Relaxed structures: Si0.1875Ge0.8125/Si on Si0.25Ge0.75(001)

Each layer is strained to the substrate's lattice, and an alloy is one quasirandom cell.

A superlattice of the two layers (Ge39Si57), relaxed in r2SCAN:
96
Lattice="7.9139 0 0 0 7.9139 0 0 0 32.7523" pbc="T T T"
Ge 3.957 3.956 0.693
Ge 7.913 3.956 0.68
Ge 3.982 7.913 0.721
Ge 7.888 7.913 0.708
Ge 1.971 0.026 2.128
Ge 1.97 3.929 2.117
Ge 5.942 3.984 2.115
Si 5.943 7.888 2.116
Si 1.967 1.984 3.515
Ge 5.945 1.952 3.484
Ge 1.966 5.929 3.515
Si 5.945 5.961 3.485
Ge 0.018 1.98 4.924
Ge 3.937 1.981 4.875
Ge 3.991 5.935 4.874
Ge 7.877 5.935 4.924
Ge 3.956 0.001 6.29
Si 7.913 0.001 6.291
Ge 3.988 3.958 6.309
Si 7.884 3.957 6.309
Ge 5.963 0.005 7.679
Ge 1.95 3.961 7.684
Si 5.963 3.953 7.68
Ge 1.949 7.909 7.681
Ge 1.969 1.974 9.111
Ge 5.945 2.007 9.077
Ge 1.969 5.94 9.111
Ge 5.946 5.908 9.077
Ge 3.972 1.977 10.511
Ge 7.899 1.977 10.53
Ge 3.964 5.935 10.511
Ge 7.908 5.935 10.53
Ge 3.958 3.956 11.933
Ge 7.913 3.956 11.943
Ge 3.991 7.913 11.949
Ge 7.88 7.913 11.959
Ge 1.979 0.027 13.351
Ge 1.98 3.929 13.361
Ge 5.935 3.984 13.362
Si 5.935 7.888 13.361
Si 1.981 1.975 14.748
Ge 5.935 1.951 14.728
Ge 1.979 5.938 14.748
Si 5.934 5.962 14.73
Ge 0.024 1.974 16.142
Ge 3.935 1.974 16.141
Ge 3.988 5.942 16.141
Ge 7.883 5.942 16.143
Si 0 0.001 17.522
Si 3.957 0.001 17.519
Si 3.963 3.958 17.508
Si 7.908 3.958 17.511
Si 5.934 0.006 18.837
Si 1.98 3.963 18.824
Si 5.934 3.952 18.835
Si 1.98 7.909 18.836
Si 1.979 1.981 20.152
Si 5.935 1.979 20.165
Si 1.979 5.934 20.161
Si 5.935 5.935 20.155
Si 0.002 1.98 21.483
Si 3.955 1.98 21.483
Si 3.958 5.935 21.483
Si 7.913 5.935 21.483
Si 0.001 0 22.808
Si 3.957 0 22.808
Si 0 3.957 22.809
Si 3.957 3.957 22.809
Si 1.978 0 24.134
Si 5.936 0 24.134
Si 1.978 3.957 24.134
Si 5.936 3.957 24.134
Si 1.978 1.979 25.459
Si 5.936 1.979 25.46
Si 1.978 5.935 25.459
Si 5.936 5.935 25.46
Si 0.001 1.979 26.786
Si 3.957 1.979 26.785
Si 0.001 5.935 26.786
Si 3.956 5.935 26.785
Si 0 0 28.111
Si 3.957 0 28.109
Si 0.002 3.957 28.114
Si 3.955 3.957 28.112
Si 1.98 0.001 29.435
Si 1.98 3.955 29.446
Si 5.934 3.958 29.435
Si 5.934 7.912 29.434
Si 1.98 1.972 30.773
Si 5.934 1.977 30.755
Si 1.98 5.941 30.764
Si 5.934 5.936 30.764
Si 3.967 1.972 32.086
Si 7.904 1.972 32.078
Si 0.002 5.94 32.078
Si 3.955 5.94 32.086
